Relaxed structures: Os in Ni

A learned potential found and relaxed each structure, and DFT relaxed its atoms further wherever its forces called for that.

A periodic bicrystal of Ni with high-angle grain boundaries, with one Os atom (Ni99Os), relaxed in r2SCAN:
100
Lattice="7.3788 -2.4596 0 2.4596 7.3788 0 0 0 17.9104" pbc="T T T"
Ni 0.041 0.024 0.025
Ni 2.491 0.034 0.025
Ni 4.966 0.04 0.023
Ni 7.405 0.024 0.02
Ni 2.509 2.474 0.024
Ni 4.955 2.492 0.024
Ni 7.402 2.504 0.024
Ni 4.949 4.941 0.023
Ni 7.421 4.934 0.021
Ni 2.517 4.963 0.031
Ni 3.724 -1.198 1.716
Ni 1.264 3.722 1.711
Ni 6.196 -1.219 1.768
Ni 1.248 1.244 1.772
Ni 3.74 1.267 1.778
Ni 6.172 1.273 1.778
Ni 3.738 3.7 1.772
Ni 6.167 3.704 1.777
Ni 8.658 3.727 1.777
Ni 3.715 6.193 1.783
Ni 7.414 0.08 3.444
Ni 2.432 2.49 3.438
Ni 7.353 4.948 3.439
Ni 4.954 5.001 3.448
Ni 2.552 0.038 3.462
Ni 4.965 -0.038 3.452
Ni 7.467 2.495 3.46
Ni 2.501 4.883 3.452
Ni 0.019 0.02 3.663
Ni 4.937 2.479 3.664
Ni 3.677 -1.218 5.319
Ni 8.595 1.24 5.317
Ni 7.057 -0.771 5.517
Ni 1.648 0.288 5.53
Ni 5.168 0.796 5.543
Ni 3.213 2.178 5.534
Ni 6.571 2.747 5.532
Ni 4.599 4.148 5.519
Ni 8.135 4.637 5.534
Ni 2.708 5.715 5.542
Ni 5.363 -0.982 7.208
Ni 3.418 0.479 7.212
Ni 6.878 0.996 7.206
Ni 1.437 1.991 7.202
Ni 8.34 2.938 7.213
Ni 2.901 3.931 7.203
Ni 6.359 4.457 7.198
Ni 4.411 5.917 7.2
Ni 7.345 -2.447 7.269
Ni 4.892 2.471 7.264
Ni 3.151 2.219 8.949
Ni 6.621 2.725 8.946
Ni 6.104 6.152 8.947
Ni 7.096 -0.718 8.956
Ni 1.696 0.26 8.961
Ni 5.134 0.728 8.958
Ni 8.573 1.228 8.961
Ni 4.639 4.203 8.953
Ni 8.07 4.676 8.961
Ni 2.682 5.64 8.951
Ni 4.876 2.474 10.643
Ni 5.331 -0.996 10.715
Ni 3.398 0.49 10.698
Ni 6.859 1.008 10.705
Ni 1.426 2.001 10.741
Ni 8.336 2.926 10.701
Ni 2.906 3.938 10.712
Ni 6.356 4.436 10.716
Ni 9.803 4.913 10.659
Ni 4.425 5.907 10.708
Ni 1.68 0.261 12.399
Ni 5.099 0.817 12.36
Ni 3.189 2.205 12.404
Ni 6.544 2.724 12.404
Ni 4.607 4.146 12.409
Ni 8.127 4.56 12.405
Ni 2.736 5.704 12.391
Os 7.022 -0.759 12.475
Ni 8.592 1.265 12.631
Ni 6.15 6.135 12.62
Ni 0.038 0.009 14.313
Ni 4.934 2.482 14.276
Ni 2.584 0.04 14.479
Ni 5.008 -0.036 14.474
Ni 2.446 2.493 14.522
Ni 7.47 2.507 14.483
Ni 2.501 4.892 14.495
Ni 4.955 5.001 14.492
Ni 7.362 4.957 14.511
Ni 7.446 0.082 14.593
Ni 3.73 -1.192 16.23
Ni 6.197 -1.218 16.204
Ni 1.272 1.236 16.2
Ni 3.75 1.265 16.174
Ni 6.17 1.293 16.188
Ni 3.743 3.703 16.18
Ni 6.171 3.713 16.171
Ni 8.664 3.725 16.183
Ni 3.724 6.187 16.175
Ni 1.283 3.74 16.259
